Relaxed crystal structures

LiGaVO4 (C2/c), relaxed in r2SCAN+U:
{"group": "C2/c", "cell": {"a": 8.105, "b": 8.462, "c": 5.782, "beta": 134.3}, "sites": [["Li", "4e", 0, 0.3649, 0.25], ["Ga", "4c", 0.25, 0.25, 0], ["V", "4a", 0, 0, 0], ["O", "8f", 0.0086, 0.2326, 0.5328], ["O", "8f", 0.2212, 0.0069, 0.9789]]}

V3O5 (P-1), relaxed in r2SCAN+U:
{"group": "P-1", "cell": {"a": 5.62, "b": 5.086, "c": 6.948, "alpha": 90.8, "beta": 71.07, "gamma": 63.31}, "sites": [["V", "2i", 0.267, 0.3618, 0.2758], ["V", "2i", 0.262, 0.3721, 0.7768], ["V", "1a", 0, 0, 0], ["V", "1b", 0, 0, 0.5], ["O", "2i", 0.0079, 0.1925, 0.2485], ["O", "2i", 0.1532, 0.5832, 0.061], ["O", "2i", 0.1666, 0.2674, 0.5515], ["O", "2i", 0.3957, 0.9498, 0.8353], ["O", "2i", 0.3728, 0.6529, 0.3387]]}

GaV5O10 (P-1), relaxed in r2SCAN+U:
{"group": "P-1", "cell": {"a": 5.606, "b": 5.08, "c": 6.913, "alpha": 90.57, "beta": 71.06, "gamma": 63.36}, "sites": [["V", "2i", 0.2675, 0.3633, 0.2737], ["V", "2i", 0.262, 0.37, 0.7764], ["Ga", "1a", 0, 0, 0], ["V", "1b", 0, 0, 0.5], ["O", "2i", 0.0046, 0.1933, 0.2467], ["O", "2i", 0.1499, 0.5876, 0.0609], ["O", "2i", 0.1676, 0.2664, 0.55], ["O", "2i", 0.3949, 0.9474, 0.8378], ["O", "2i", 0.3724, 0.6528, 0.3378]]}

LiV2O4 (P21212), relaxed in r2SCAN+U:
{"group": "P2_12_12", "cell": {"a": 4.798, "b": 4.839, "c": 5.574}, "sites": [["Li", "2a", 0, 0, 0.1388], ["V", "2a", 0, 0, 0.6101], ["V", "2b", 0, 0.5, 0.8622], ["O", "4c", 0.2157, 0.818, 0.8887], ["O", "4c", 0.2409, 0.3441, 0.6236]]}

LiV4O8 (P1), relaxed in r2SCAN+U:
{"group": "P1", "cell": {"a": 5.446, "b": 4.619, "c": 4.88, "alpha": 90.1, "beta": 90.29, "gamma": 90.79}, "sites": [["Li", "1a", 0.375, 0.75, 0.51], ["V", "1a", 0.1052, 0.2696, 0.9847], ["V", "1a", 0.428, 0.2529, 0.4892], ["V", "1a", 0.9155, 0.7572, 0.4882], ["V", "1a", 0.616, 0.7666, 1.0005], ["O", "1a", 0.1484, 0.4827, 0.3366], ["O", "1a", 0.4068, 0.4913, 0.8306], ["O", "1a", 0.9051, 0.5176, 0.8378], ["O", "1a", 0.6324, 0.5242, 0.3343], ["O", "1a", 0.1597, 0.0305, 0.6577], ["O", "1a", 0.3925, 0.0225, 0.1682], ["O", "1a", 0.8895, 0.9789, 0.1469], ["O", "1a", 0.6427, 0.9755, 0.6627]]}

LiV4O8 (P1), relaxed in HSE06:
{"group": "P1", "cell": {"a": 5.432, "b": 4.607, "c": 4.878, "alpha": 90.19, "beta": 90.25, "gamma": 91.31}, "sites": [["Li", "1a", 0.375, 0.75, 0.51], ["V", "1a", 0.1065, 0.2762, 0.9778], ["V", "1a", 0.4277, 0.2542, 0.4845], ["V", "1a", 0.9165, 0.7558, 0.486], ["V", "1a", 0.6158, 0.7758, -0.0015], ["O", "1a", 0.1491, 0.4793, 0.3328], ["O", "1a", 0.4077, 0.4937, 0.8288], ["O", "1a", 0.9067, 0.5142, 0.839], ["O", "1a", 0.6289, 0.5251, 0.3327], ["O", "1a", 0.163, 0.0343, 0.6559], ["O", "1a", 0.3905, 0.0232, 0.1668], ["O", "1a", 0.884, 0.9775, 0.1389], ["O", "1a", 0.6424, 0.9752, 0.6598]]}

LiV4O8 (C2/m), relaxed in r2SCAN+U:
{"group": "C2/m", "cell": {"a": 12.496, "b": 3.738, "c": 6.31, "beta": 107.43}, "sites": [["Li", "2b", 0, 0.5, 0], ["V", "4i", 0.2942, 0, 0.7138], ["V", "4i", 0.3997, 0, 0.3257], ["O", "4i", 0.3509, 0, 0.9923], ["O", "4i", 0.2412, 0, 0.3568], ["O", "4i", 0.4467, 0, 0.6615], ["O", "4i", 0.1327, 0, 0.6881]]}

LiV4O8 (I-4m2), relaxed in r2SCAN+U:
{"group": "I-4m2", "cell": {"a": 5.981, "c": 7.86}, "sites": [["Li", "2a", 0, 0, 0], ["V", "8i", 0.2566, 0, 0.3855], ["O", "8i", 0.2166, 0, 0.614], ["O", "8i", 0.2779, 0, 0.1354]]}

LiV4O8 (Pm), relaxed in r2SCAN+U:
{"group": "Pm", "cell": {"a": 9.194, "b": 3.002, "c": 4.887, "beta": 88.67}, "sites": [["Li", "1b", 0.045, 0.5, 0.58], ["V", "1a", 0.1674, 0, 1.0207], ["V", "1b", 0.8764, 0.5, 0.0223], ["V", "1a", 0.6559, 0, 0.5377], ["V", "1b", 0.3844, 0.5, 0.5088], ["O", "1a", 0.798, 0, 0.2242], ["O", "1b", 0.2422, 0.5, 0.7865], ["O", "1a", 0.3035, 0, 0.3171], ["O", "1b", 0.7517, 0.5, 0.724], ["O", "1a", 0.9838, 0, 0.8147], ["O", "1b", 0.0539, 0.5, 0.2047], ["O", "1a", 0.4876, 0, 0.7166], ["O", "1b", 0.5655, 0.5, 0.3368]]}
